Relaxed structures from a DFT study of the reaction Si-O + H2O → Si-OH + H-O of one molecule with one Si-O bond in amorphous SiO2

They can include metastable forms, forms that only their symmetry keeps from distorting, and reference structures, such as a clean host or a free molecule. Many lattices were held, and may come from another functional. Learned potentials proposed many of the starting structures, and made any amorphous part.

A cell of the film with the gas or its products, at a minimum along the reaction's path (2 H, 73 O and 36 Si atoms), relaxed in r2SCAN+rVV10:
111
Lattice="11.7281 0.0129 -0.0083 0.0129 11.4017 0.174 -0.0083 0.174 11.5722" pbc="T T T"
O 9.867 1.238 0.036
O 2.323 0.58 0.144
Si 10.637 2.669 0.077
O 5.812 3.854 0.131
Si 3.331 1.842 0.17
O 3.683 5.366 0.318
Si 11.335 8.75 0.286
Si 5.289 5.358 0.495
O 0.647 9.972 0.471
O 9.669 3.818 0.721
O 8.615 6.292 0.86
O 8.015 10.949 1.028
O 0.176 2.8 1.098
O 3.141 9.507 1.113
O 5.764 9.537 1.417
O 3.674 2.429 1.65
O 10.618 8.066 1.587
Si 9.176 7.362 1.953
Si 7.254 9.88 1.964
O 5.443 5.751 2.072
O 8.078 8.517 2.143
Si 4.342 9.856 2.134
O 4.174 11.405 2.464
Si 0.184 3.53 2.567
Si 4.43 1.496 2.745
O 11.595 5.155 2.778
O 6.04 1.69 2.853
O 1.671 3.327 3.097
O 9.395 6.508 3.315
O 8.625 1.325 3.352
O 10.797 2.747 3.404
O 7.073 10.612 3.404
Si 7.138 0.768 3.64
Si 4.969 5.606 3.634
O 4.294 9.168 3.575
O 3.998 4.339 3.873
Si 10.791 5.96 3.946
O 3.668 1.825 4.132
Si 9.391 2.536 4.115
O 8.363 3.801 4.075
Si 2.854 3.234 4.173
O 4.129 6.801 4.328
O 6.371 5.534 4.447
O 11.402 7.307 4.659
Si 3.992 8.305 4.887
O 6.818 0.841 5.217
Si 7.377 4.511 5.151
O 10.591 4.917 5.196
O 2.52 8.701 5.442
O 2.079 3.269 5.577
O 9.669 2.171 5.665
O 6.452 3.395 5.861
O 9.437 8.817 5.889
Si 10.812 7.948 6.047
O 4.995 8.57 6.137
O 8.257 5.26 6.312
Si 6.558 1.886 6.418
Si 9.867 5.256 6.625
O 0.249 8.823 6.733
O 9.255 11.188 6.788
Si 1.85 8.954 6.897
Si 9.283 1.336 6.995
O 1.957 5.391 7.013
O 10.36 6.732 7.023
Si 8.717 9.701 7.05
O 5.169 1.5 7.091
Si 2.067 3.772 7.087
O 7.096 9.623 7.153
O 7.797 1.792 7.465
Si 5.593 9.119 7.536
O 2.205 10.39 7.567
O 3.459 3.391 7.783
O 10.196 4.244 7.823
O 0.853 3.144 7.95
O 2.461 7.819 7.907
H 7.45 6.372 7.965
O 10.385 1.658 8.129
Si 4.373 2.189 8.309
Si 2.019 6.329 8.326
O 4.694 10.26 8.251
Si 11.077 3.072 8.521
O 9.27 9.215 8.493
O 5.611 7.963 8.684
O 3.396 0.998 8.842
Si 3.246 10.8 8.76
O 7.645 6.5 8.906
O 0.537 6.365 8.965
O 5.491 2.867 9.284
O 2.971 5.603 9.424
H 7.92 5.172 9.642
Si 6.644 7.444 9.818
Si 8.824 9.601 9.992
O 11.097 3.194 10.13
O 8.468 11.19 10.087
O 2.653 10.2 10.155
O 8.124 4.612 10.426
O 7.546 8.67 10.416
Si 0.172 6.338 10.531
O 10.36 5.995 10.667
Si 5.941 2.652 10.836
O 2.803 3.26 10.825
Si 2.648 4.88 10.854
O 7.364 1.934 11.029
O 5.956 6.622 11.038
O 10.08 9.371 10.952
O 0.499 7.789 11.144
Si 8.419 0.739 11.242
O 4.818 1.548 11.29
O 1.133 5.261 11.272
Si 9.147 5.281 11.462
Si 2.183 10.543 11.68

A cell of the film after the reaction (2 H, 73 O and 36 Si atoms), relaxed in r2SCAN+rVV10:
111
Lattice="11.7281 0.0129 -0.0083 0.0129 11.4017 0.174 -0.0083 0.174 11.5722" pbc="T T T"
O 9.865 1.255 0.079
Si 10.642 2.682 0.083
O 5.796 3.865 0.119
O 2.328 0.562 0.181
Si 3.331 1.83 0.201
O 3.674 5.383 0.314
Si 11.329 8.739 0.261
Si 5.279 5.366 0.502
O 0.654 9.941 0.491
O 9.668 3.843 0.691
O 8.601 6.288 0.786
O 8.001 10.931 1.008
O 0.179 2.818 1.101
O 3.139 9.485 1.156
O 5.763 9.489 1.443
O 10.634 8.005 1.544
O 3.705 2.412 1.676
Si 9.181 7.322 1.907
Si 7.262 9.849 1.952
O 5.428 5.739 2.082
O 8.106 8.495 2.115
Si 4.351 9.829 2.17
O 4.203 11.385 2.473
Si 0.199 3.519 2.58
Si 4.461 1.472 2.764
O 11.634 5.144 2.806
O 6.071 1.658 2.875
O 1.683 3.274 3.096
O 9.397 6.452 3.259
O 8.658 1.268 3.355
O 10.798 2.74 3.398
O 7.097 10.572 3.398
Si 7.167 0.723 3.648
Si 4.963 5.582 3.646
O 4.299 9.165 3.623
O 3.983 4.322 3.884
Si 10.781 5.939 3.944
Si 9.403 2.494 4.118
O 8.348 3.733 4.079
O 3.696 1.799 4.151
Si 2.86 3.197 4.179
O 4.127 6.782 4.335
O 6.371 5.49 4.44
O 11.349 7.297 4.675
Si 3.989 8.276 4.918
O 6.857 0.786 5.229
Si 7.354 4.448 5.151
O 10.584 4.904 5.199
O 2.51 8.672 5.466
O 2.066 3.218 5.574
O 9.71 2.117 5.66
O 6.401 3.332 5.826
O 9.423 8.816 5.933
Si 10.78 7.92 6.076
O 4.982 8.508 6.18
O 8.245 5.154 6.312
Si 6.568 1.842 6.415
Si 9.835 5.211 6.622
O 0.239 8.756 6.776
Si 1.843 8.912 6.925
O 9.265 11.165 6.872
Si 9.303 1.328 7.011
O 2.008 5.352 6.991
O 10.276 6.707 7.042
O 5.203 1.418 7.117
Si 2.091 3.731 7.081
Si 8.685 9.693 7.086
O 7.068 9.63 7.154
O 7.819 1.813 7.453
Si 5.593 9.065 7.57
O 2.183 10.348 7.604
O 3.487 3.332 7.756
O 10.218 4.224 7.825
O 2.477 7.779 7.923
O 0.88 3.13 7.966
O 10.411 1.646 8.139
Si 4.392 2.135 8.309
Si 2.042 6.28 8.312
O 4.675 10.194 8.283
Si 11.101 3.059 8.528
O 9.179 9.162 8.551
H 8.581 7.146 8.704
O 5.677 7.929 8.731
Si 3.24 10.759 8.786
O 3.403 0.958 8.851
O 0.545 6.304 8.918
O 7.858 6.664 9.137
O 5.498 2.836 9.283
O 2.974 5.549 9.42
H 7.93 5.084 9.58
Si 6.698 7.519 9.92
Si 8.788 9.675 10.043
O 11.115 3.18 10.137
O 8.502 11.273 10.074
O 2.657 10.176 10.192
O 8.123 4.534 10.364
Si 0.16 6.325 10.48
O 7.464 8.841 10.522
O 10.345 5.973 10.592
Si 5.931 2.654 10.842
O 2.782 3.252 10.873
Si 2.637 4.872 10.868
O 0.456 7.803 11.041
O 10.06 9.418 10.974
O 7.354 1.951 11.079
O 5.977 6.633 11.071
Si 8.419 0.769 11.268
O 4.811 1.546 11.295
O 1.123 5.283 11.267
Si 9.126 5.268 11.39
Si 2.19 10.523 11.715

A cell of the film with the gas or its products, at a minimum along the reaction's path (2 H, 73 O and 36 Si atoms), relaxed in r2SCAN+rVV10:
111
Lattice="11.7281 0.0129 -0.0083 0.0129 11.4017 0.174 -0.0083 0.174 11.5722" pbc="T T T"
O 2.466 0.501 0.246
Si 3.401 1.809 0.195
Si 11.487 8.75 0.154
Si 2.365 10.289 0.216
O 3.637 5.26 0.379
Si 5.244 5.361 0.484
O 0.801 9.926 0.465
O 8.789 6.408 0.801
O 7.779 11.168 0.89
O 11.359 3.253 0.966
O 3.228 9.447 1.31
O 10.899 7.967 1.458
O 5.857 9.391 1.517
O 3.86 2.423 1.631
Si 9.384 7.486 1.851
O 8.443 8.786 1.897
Si 7.339 9.948 1.863
O 5.49 5.614 2.066
Si 4.477 9.808 2.273
O 4.412 11.398 2.44
Si 0.067 3.653 2.467
O 1.605 3.251 2.71
Si 4.513 1.488 2.786
O 11.623 5.258 2.815
O 6.094 1.741 3.045
O 8.724 1.331 3.279
O 9.481 6.713 3.284
O 7.206 10.635 3.338
O 10.828 2.833 3.426
Si 7.258 0.769 3.648
Si 4.93 5.526 3.598
O 3.828 4.351 3.726
O 4.41 9.278 3.781
Si 2.7 3.218 3.909
O 3.541 1.818 4.042
Si 10.811 6.047 3.973
Si 9.445 2.51 4.132
O 8.341 3.704 4.166
O 4.17 6.794 4.234
O 6.929 7.971 4.244
H 7.722 7.425 4.337
H 7.213 8.875 4.441
O 6.25 5.285 4.485
O 11.511 7.291 4.758
Si 4.117 8.227 4.96
O 7.069 0.739 5.247
Si 7.316 4.379 5.234
O 10.491 4.97 5.156
O 1.811 3.354 5.252
O 2.616 8.564 5.509
O 9.785 2.038 5.633
O 9.588 8.764 5.946
O 6.473 3.229 5.99
Si 10.935 7.872 6.173
O 8.187 5.239 6.31
O 5.037 8.37 6.291
Si 6.716 1.716 6.481
Si 9.784 5.238 6.608
Si 2.098 3.66 6.799
O 2.303 5.268 6.894
O 0.404 8.65 6.918
O 9.406 11.079 6.865
Si 9.433 1.237 6.991
Si 2.021 8.773 6.996
O 5.377 1.166 7.144
O 10.358 6.66 7.091
O 7.198 9.551 7.093
Si 8.818 9.613 7.1
O 3.435 2.929 7.278
O 7.968 1.705 7.51
Si 5.804 8.866 7.616
O 10.143 4.135 7.715
O 2.414 10.184 7.687
O 0.895 3.198 7.762
O 2.692 7.634 7.967
O 10.567 1.581 8.079
Si 4.388 1.975 8.13
Si 2.249 6.118 8.259
Si 11.154 3.06 8.381
O 4.9 9.911 8.485
O 6.148 7.629 8.628
O 9.296 9.089 8.56
O 3.537 0.79 8.835
O 0.716 6.166 8.779
Si 3.462 10.572 8.874
O 5.302 2.929 9.088
O 3.093 5.346 9.41
O 7.892 6.094 9.943
O 11.195 3.24 9.977
Si 8.876 9.594 10.034
O 8.481 11.171 10.004
Si 6.822 7.32 10.071
Si 0.27 6.383 10.309
O 2.894 10.064 10.309
O 10.434 6.153 10.398
O 7.621 8.679 10.543
O 7.315 2.027 10.626
Si 5.877 2.735 10.599
O 0.574 7.892 10.788
O 2.678 3.176 10.927
Si 2.626 4.797 10.879
Si 9.031 5.717 11.027
O 10.157 9.477 10.991
Si 8.309 0.833 11.055
O 4.856 1.609 11.178
O 1.144 5.353 11.207
O 5.765 6.813 11.194
Si 10.336 3.069 11.341
O 9.707 1.575 11.441
O 5.869 4.146 11.428
O 9.106 4.14 11.356

A cell of the film with the gas or its products, at a minimum along the reaction's path (2 H, 73 O and 36 Si atoms), relaxed in r2SCAN+rVV10:
111
Lattice="11.7281 0.0129 -0.0083 0.0129 11.4017 0.174 -0.0083 0.174 11.5722" pbc="T T T"
O 9.622 1.559 0.059
O 9.113 4.153 0.097
O 2.563 0.512 0.226
Si 3.49 1.825 0.192
Si 2.36 10.311 0.226
O 3.619 5.332 0.278
Si 11.497 8.806 0.272
Si 5.218 5.417 0.43
O 0.78 10.036 0.498
O 7.396 0.206 0.686
O 8.616 6.7 0.918
O 11.388 3.292 1.147
O 8.483 9.311 1.335
O 3.189 9.47 1.351
O 5.823 9.477 1.43
O 3.937 2.443 1.632
O 10.773 8.195 1.607
Si 7.231 10.234 1.689
Si 9.17 7.925 1.841
O 5.41 5.581 2.037
Si 4.471 9.837 2.261
O 4.43 11.421 2.474
Si 0.207 3.49 2.657
Si 4.603 1.517 2.784
O 1.656 2.807 2.815
O 9.893 5.559 2.913
O 6.187 1.78 2.979
H 8.956 5.495 3.13
O 0.494 5 3.267
O 7.225 10.658 3.261
O 8.639 7.731 3.363
O 8.763 1.302 3.467
O 10.846 2.794 3.604
Si 4.846 5.495 3.569
Si 7.261 0.759 3.664
O 3.719 4.349 3.75
O 4.517 9.242 3.746
Si 2.731 3.093 4.007
H 8.722 8.445 4.012
O 3.74 1.816 4.122
O 8.31 3.754 4.133
Si 11.007 5.705 4.084
O 4.126 6.799 4.189
Si 9.418 2.556 4.254
O 6.194 5.312 4.447
O 11.257 7.206 4.664
Si 4.119 8.229 4.927
O 6.876 0.689 5.225
Si 7.263 4.402 5.205
O 1.819 3.194 5.337
O 10.608 4.827 5.411
O 2.648 8.661 5.467
O 9.573 2.236 5.83
O 6.421 3.236 5.923
O 9.524 8.858 5.891
Si 10.814 7.874 6.088
O 5.111 8.276 6.215
O 8.144 5.258 6.271
Si 6.496 1.706 6.418
Si 9.711 5.258 6.71
O 0.354 8.629 6.739
O 9.313 11.191 6.803
Si 1.832 3.611 6.884
O 1.893 5.235 6.928
Si 1.958 8.776 6.927
O 5.068 1.279 6.976
Si 9.189 1.309 7.1
O 10.229 6.737 7.086
O 7.156 9.575 7.092
Si 8.77 9.707 7.069
O 7.657 1.595 7.542
O 3.139 2.994 7.555
Si 5.79 8.824 7.584
O 2.308 10.15 7.714
O 0.57 3.116 7.753
O 2.604 7.584 7.841
O 9.936 4.282 7.963
Si 4.225 1.997 8.15
O 10.191 1.68 8.304
Si 2.046 6.135 8.259
O 4.813 9.843 8.407
Si 10.901 3.119 8.544
O 9.305 9.256 8.521
O 6.159 7.603 8.607
O 3.513 0.734 8.874
O 0.595 6.361 8.938
Si 3.402 10.522 8.873
O 5.24 2.939 9.01
O 2.955 5.337 9.338
Si 8.93 9.656 10.044
O 11.073 3.333 10.13
O 7.934 6.157 10.057
Si 6.841 7.371 10.069
O 8.571 11.237 10.179
O 2.868 10.017 10.324
O 7.388 2.231 10.408
O 7.619 8.764 10.437
Si 5.893 2.82 10.494
Si 0.273 6.436 10.518
O 10.436 6.303 10.695
Si 2.608 4.785 10.836
O 2.744 3.173 10.915
O 10.285 9.377 10.855
Si 8.259 1.035 11.062
O 4.948 1.668 11.15
O 1.121 5.261 11.234
O 5.764 6.897 11.198
O 0.707 7.848 11.159
O 5.85 4.229 11.328
Si 9 5.888 11.256
Si 10.293 3.209 11.555

A cell of the film after the reaction (2 H, 73 O and 36 Si atoms), relaxed in r2SCAN+rVV10:
111
Lattice="11.7281 0.0129 -0.0083 0.0129 11.4017 0.174 -0.0083 0.174 11.5722" pbc="T T T"
O 9.631 1.562 0.06
O 9.123 4.156 0.1
O 2.569 0.509 0.22
Si 3.494 1.822 0.189
Si 2.356 10.309 0.225
O 3.623 5.332 0.273
Si 11.496 8.807 0.297
Si 5.222 5.418 0.43
O 0.776 10.043 0.508
O 7.409 0.218 0.693
O 8.617 6.701 0.913
O 11.398 3.29 1.147
O 8.473 9.305 1.329
O 3.186 9.464 1.347
O 5.817 9.502 1.403
O 3.932 2.434 1.634
O 10.763 8.205 1.631
Si 7.231 10.24 1.682
Si 9.16 7.923 1.847
O 5.406 5.591 2.038
Si 4.47 9.834 2.253
O 4.406 11.411 2.499
Si 0.207 3.487 2.661
Si 4.595 1.511 2.789
O 1.654 2.8 2.826
O 9.892 5.564 2.9
O 6.182 1.769 2.972
H 8.961 5.432 3.116
O 0.495 4.999 3.264
O 7.224 10.651 3.258
O 8.625 7.73 3.367
O 8.755 1.297 3.483
O 10.839 2.792 3.602
Si 4.843 5.496 3.571
Si 7.253 0.75 3.666
O 3.718 4.347 3.741
O 4.548 9.21 3.724
Si 2.732 3.093 4.013
H 8.685 8.459 4.001
O 3.744 1.821 4.132
O 8.31 3.762 4.12
Si 11.005 5.707 4.074
O 4.116 6.786 4.212
Si 9.412 2.559 4.256
O 6.194 5.312 4.445
O 11.255 7.209 4.649
Si 4.13 8.228 4.924
O 6.852 0.674 5.224
Si 7.263 4.402 5.2
O 1.826 3.199 5.346
O 10.603 4.831 5.4
O 2.663 8.686 5.453
O 9.556 2.252 5.838
O 6.422 3.229 5.908
O 9.531 8.868 5.89
Si 10.819 7.877 6.076
O 5.121 8.286 6.212
O 8.144 5.25 6.271
Si 6.478 1.701 6.41
Si 9.713 5.261 6.705
O 0.365 8.627 6.722
O 9.308 11.201 6.795
Si 1.821 3.608 6.894
O 1.856 5.231 6.944
Si 1.968 8.781 6.912
O 5.046 1.291 6.968
Si 9.171 1.315 7.101
O 10.235 6.74 7.076
O 7.166 9.573 7.107
Si 8.779 9.712 7.072
O 7.635 1.588 7.538
O 3.128 3.003 7.579
Si 5.795 8.824 7.587
O 0.557 3.082 7.744
O 2.311 10.151 7.712
O 2.622 7.58 7.81
O 9.948 4.294 7.962
Si 4.218 2.001 8.157
O 10.16 1.689 8.315
Si 2.046 6.148 8.26
O 4.815 9.84 8.412
Si 10.894 3.116 8.544
O 9.33 9.271 8.521
O 6.158 7.596 8.605
O 3.515 0.731 8.88
Si 3.402 10.52 8.874
O 5.243 2.936 9.014
O 0.61 6.412 8.955
O 2.958 5.344 9.334
Si 8.943 9.653 10.046
O 11.078 3.334 10.128
O 7.941 6.152 10.053
Si 6.847 7.366 10.064
O 8.58 11.233 10.189
O 2.857 10.012 10.321
O 7.395 2.233 10.406
O 7.629 8.758 10.423
Si 5.899 2.819 10.498
Si 0.282 6.446 10.534
O 10.443 6.306 10.696
Si 2.614 4.784 10.829
O 2.755 3.172 10.909
O 10.292 9.365 10.863
Si 8.268 1.038 11.063
O 4.957 1.667 11.157
O 1.125 5.254 11.226
O 5.771 6.896 11.197
O 0.714 7.84 11.212
O 5.854 4.227 11.333
Si 9.006 5.889 11.254
Si 10.302 3.211 11.555

A cell of the film with the gas or its products, at a minimum along the reaction's path (2 H, 73 O and 36 Si atoms), relaxed in r2SCAN+rVV10:
111
Lattice="11.3752 -0.1831 0.0838 -0.1831 11.777 0.3769 0.0838 0.3769 11.9592" pbc="T T T"
Si 6.532 1.875 0.243
O 2.424 0.17 0.313
Si 2.937 10.495 0.506
O 10.869 10.897 0.629
Si 1.788 1.612 0.701
O 5.229 1.693 1.187
O 7.731 2.377 1.18
Si 3.905 5.63 1.33
O 0.359 1.671 1.445
O 4.561 4.194 1.652
Si 9.659 5.609 1.746
O 2.774 2.315 1.763
O 2.428 5.797 1.938
O 4.929 6.71 1.915
O 9.179 9.586 1.911
O 3.5 9.961 1.907
Si 4.303 2.669 2.096
O 11.212 5.3 2.071
Si 10.598 10.313 2.128
O 6.938 8.282 2.267
O 8.718 4.456 2.375
O 9.279 7.003 2.418
O 0.351 9.443 2.525
Si 8.274 2.923 2.59
Si 8.492 8.363 2.68
Si 10.933 1.254 2.903
O 9.522 1.987 2.93
Si 1.144 5.781 2.901
Si 5.747 7.483 3.034
O 10.524 11.429 3.307
Si 3.773 9.749 3.464
O 4.609 2.519 3.682
O 0.964 7.183 3.692
O 7.195 2.794 3.789
O 4.784 8.535 3.769
Si 0.92 8.784 3.899
O 1.297 4.555 3.961
O 0.366 2.047 4.086
O 4.514 11.063 4.053
O 6.429 6.541 4.154
O 8.697 8.676 4.239
O 2.385 9.404 4.209
Si 5.891 2.381 4.67
Si 0.383 3.513 4.787
O 3.556 6.173 4.945
O 10.264 3.958 5
O 7.039 10.535 5.013
O 0.004 9.179 5.154
O 5.941 0.883 5.273
Si 5.554 11.108 5.299
H 3.098 5.444 5.386
O 8.657 6.063 5.402
H 3.439 6.941 5.522
Si 7.998 9.346 5.516
Si 7.14 6.634 5.601
O 5.793 3.3 5.998
Si 9.423 4.811 6.084
O 7.147 8.142 6.197
O 0.988 3.335 6.273
O 9.18 9.844 6.488
O 4.963 10.135 6.451
O 8.286 3.858 6.734
O 6.406 5.722 6.709
Si 10.719 9.361 6.658
Si 6.709 4.158 7.016
O 2.666 11.033 7.135
O 10.445 5.378 7.197
O 0.083 10.778 7.292
O 2.988 8.417 7.365
Si 3.737 9.876 7.45
Si 0.642 2.562 7.633
O 10.786 8.034 7.571
O 1.528 1.227 7.74
O 10.441 1.905 7.828
O 1.314 6.474 8.035
Si 1.37 11.406 8.027
Si 11.07 6.546 8.119
O 6.444 3.898 8.579
Si 2.502 7.429 8.586
O 0.935 3.523 8.901
O 4.261 9.984 8.954
O 3.823 6.684 9.143
Si 9.929 1.264 9.23
O 8.345 0.947 9.316
O 1.586 10.771 9.499
O 10.347 6.492 9.565
O 1.805 8.201 9.832
O 10.541 11.659 9.917
Si 6.867 4.496 10.029
O 6.452 10.685 10.101
O 8.48 4.722 10.15
O 6.113 5.916 10.266
Si 5.044 9.944 10.343
O 10.428 2.215 10.45
Si 0.365 3.366 10.418
Si 4.779 6.815 10.46
Si 1.232 9.543 10.49
Si 9.82 5.476 10.706
O 5.188 8.372 10.742
O 10.998 9.31 10.848
Si 7.492 11.694 10.784
O 11.116 4.554 11.048
O 6.36 3.386 11.084
Si 10.262 10.716 11.212
O 1.606 2.834 11.304
O 8.658 10.728 11.372
O 4.261 10.854 11.429
O 6.98 0.82 11.549
O 3.912 6.244 11.697
O 1.953 9.794 11.908
O 9.465 6.168 12.117

A cell of the film with the gas or its products, at a minimum along the reaction's path (2 H, 73 O and 36 Si atoms), relaxed in r2SCAN+rVV10:
111
Lattice="11.3752 -0.1831 0.0838 -0.1831 11.777 0.3769 0.0838 0.3769 11.9592" pbc="T T T"
O 2.488 0.047 0.226
Si 6.782 1.81 0.319
Si 3.011 10.377 0.459
O 10.648 10.729 0.778
Si 1.968 1.394 0.962
O 8.082 2.375 1.078
O 5.547 1.805 1.342
Si 3.76 5.655 1.316
Si 9.521 5.97 1.533
O 4.223 4.144 1.606
O 2.235 5.968 1.773
O 0.681 1.172 1.896
O 8.802 7.352 1.871
O 3.623 9.885 1.853
O 3.091 1.878 1.998
O 8.559 4.781 2.078
O 4.777 6.599 2.126
O 8.579 9.931 2.11
Si 4.472 2.664 2.187
O 10.998 5.896 2.197
Si 9.968 10.726 2.254
Si 8.59 3.19 2.373
O 10.167 2.848 2.507
O 9.7 0.336 2.571
Si 1.05 6.577 2.684
O 6.525 8.438 2.696
Si 8.133 8.52 2.706
O 1.048 8.192 2.787
Si 10.832 1.437 2.916
Si 5.37 7.482 3.309
O 11.043 10.134 3.295
Si 3.7 9.881 3.45
O 5.025 2.755 3.71
O 7.68 2.786 3.668
Si 0.814 9.4 3.837
O 4.202 8.412 3.939
O 4.79 10.972 3.929
O 1.57 3.547 3.977
O 2.221 10.183 4.042
H 1.866 4.469 4.105
O 1.385 6.096 4.212
O 8.745 8.436 4.205
O 11.219 1.546 4.494
O 6.024 6.555 4.459
Si 6.363 2.392 4.561
O 6.296 0.845 5.027
Si 0.337 3.192 4.951
O 10.439 4.032 4.959
H 0.922 6.482 4.968
O 7.23 10.365 5.034
O 8.482 5.854 5.144
Si 5.784 11.064 5.205
O 0.306 8.927 5.306
Si 8.17 9.163 5.53
Si 7.084 6.53 5.675
Si 9.571 4.949 5.948
O 6.399 3.189 5.965
O 7.324 8.01 6.296
O 9.392 9.673 6.433
O 5.082 10.21 6.395
O 0.837 3.243 6.493
O 10.625 5.911 6.711
Si 10.946 9.342 6.717
O 6.536 5.615 6.88
O 8.695 4.064 6.99
Si 7.064 4.094 7.115
O 0.211 10.895 7.178
O 2.801 11.053 7.157
O 3.115 8.429 7.33
Si 3.875 9.881 7.403
O 1.655 1.184 7.902
Si 0.71 2.481 7.89
O 1.495 6.435 7.917
O 11.099 8.215 7.864
Si 11.276 6.61 8.01
Si 1.489 11.381 8.038
O 10.524 1.836 8.138
Si 2.66 7.4 8.524
O 6.68 3.716 8.623
O 4.412 9.916 8.901
O 3.975 6.655 9.102
O 1.091 3.376 9.191
O 10.493 6.175 9.336
Si 10.053 1.168 9.524
O 1.617 10.613 9.452
O 8.464 0.915 9.584
O 1.915 8.079 9.81
Si 6.997 4.364 10.077
O 6.505 10.72 10.095
O 10.61 11.517 10.088
O 8.595 4.622 10.248
O 6.178 5.756 10.29
Si 5.16 9.873 10.3
Si 4.909 6.758 10.438
Si 1.296 9.405 10.473
Si 9.963 5.404 10.645
Si 0.489 3.273 10.711
O 5.394 8.304 10.676
O 10.604 2.055 10.768
O 11.078 9.147 10.918
Si 7.566 11.578 10.921
O 6.502 3.227 11.101
O 11.192 4.494 11.188
Si 10.263 10.497 11.303
O 8.649 10.439 11.354
O 4.317 10.729 11.374
O 3.997 6.321 11.699
O 7.118 0.666 11.761
O 1.64 2.841 11.76
O 9.662 6.382 11.879
O 2.013 9.675 11.894

A cell of the film after the reaction (2 H, 73 O and 36 Si atoms), relaxed in r2SCAN+rVV10:
111
Lattice="11.3752 -0.1831 0.0838 -0.1831 11.777 0.3769 0.0838 0.3769 11.9592" pbc="T T T"
Si 6.596 1.839 0.252
O 2.561 0.157 0.389
Si 3.013 10.464 0.538
O 10.822 11.094 0.564
Si 1.816 1.479 0.924
O 5.248 1.728 1.141
O 7.785 2.214 1.258
Si 3.918 5.693 1.379
O 4.576 4.237 1.611
O 9.499 9.317 1.709
Si 9.737 5.646 1.815
O 2.84 2.327 1.868
O 5.027 6.726 1.92
O 3.664 9.905 1.891
O 0.631 1.248 1.981
Si 4.394 2.717 2.087
O 2.502 5.83 2.126
Si 10.514 10.518 2.059
O 8.647 4.509 2.195
O 11.262 5.347 2.293
O 7.042 8.352 2.268
Si 8.37 2.97 2.549
O 9.239 6.92 2.624
Si 8.616 8.372 2.654
O 0.507 10.288 2.714
O 9.831 2.364 2.767
O 0.933 7.839 2.906
Si 1.163 6.234 2.955
Si 5.864 7.516 3.02
Si 10.759 1.114 3.082
O 9.776 11.529 3.113
H 1.846 2.986 3.219
Si 3.929 9.781 3.462
O 4.788 2.61 3.655
O 7.395 2.762 3.837
O 1.366 3.592 3.812
O 4.866 8.512 3.794
Si 1.021 9.185 3.784
O 4.734 11.086 3.982
O 6.527 6.546 4.137
O 8.835 8.914 4.142
O 2.526 9.587 4.23
O 11.257 1.372 4.617
O 1.349 6.065 4.566
Si 6.036 2.424 4.685
Si 0.289 3.104 4.916
H 1.821 5.283 4.873
O 10.377 3.909 5.032
O 0.142 9.212 5.129
O 7.164 10.637 5.129
O 5.978 0.934 5.305
Si 5.652 11.153 5.321
O 8.796 6.046 5.382
Si 8.147 9.427 5.494
Si 7.29 6.648 5.566
O 5.918 3.361 6.001
Si 9.547 4.794 6.095
O 7.322 8.171 6.105
O 0.98 3.241 6.377
O 4.985 10.152 6.406
O 9.33 9.864 6.485
Si 10.855 9.338 6.649
O 6.537 5.776 6.696
O 8.385 3.873 6.753
Si 6.824 4.213 7.038
O 2.762 11.104 7.214
O 10.524 5.333 7.256
O 2.976 8.462 7.378
Si 3.784 9.883 7.438
O 0.214 10.704 7.361
O 10.864 7.981 7.514
Si 0.657 2.536 7.78
O 1.54 1.207 7.857
O 10.437 1.951 7.897
O 1.395 6.452 8.084
Si 11.161 6.525 8.132
Si 1.451 11.398 8.112
O 6.559 3.995 8.611
Si 2.545 7.464 8.603
O 4.346 9.916 8.93
O 0.959 3.421 9.106
O 3.871 6.732 9.172
O 8.304 0.935 9.3
Si 9.881 1.273 9.255
O 10.468 6.516 9.598
O 1.665 10.796 9.597
O 1.839 8.224 9.863
O 10.522 11.673 9.88
Si 6.934 4.555 10.093
O 6.481 10.649 10.089
O 8.518 4.89 10.268
Si 5.075 9.921 10.341
O 6.077 5.897 10.387
O 10.3 2.209 10.519
Si 4.768 6.836 10.525
Si 0.272 3.299 10.585
Si 1.278 9.554 10.556
Si 9.905 5.58 10.784
O 5.224 8.375 10.811
Si 7.491 11.671 10.778
O 11.042 9.357 10.894
O 6.514 3.374 11.107
O 11.095 4.537 11.155
Si 10.27 10.752 11.195
O 8.666 10.723 11.367
O 4.268 10.849 11.388
O 6.969 0.776 11.55
O 1.351 2.717 11.633
O 3.839 6.333 11.754
O 1.975 9.787 11.995
O 9.682 6.356 12.184
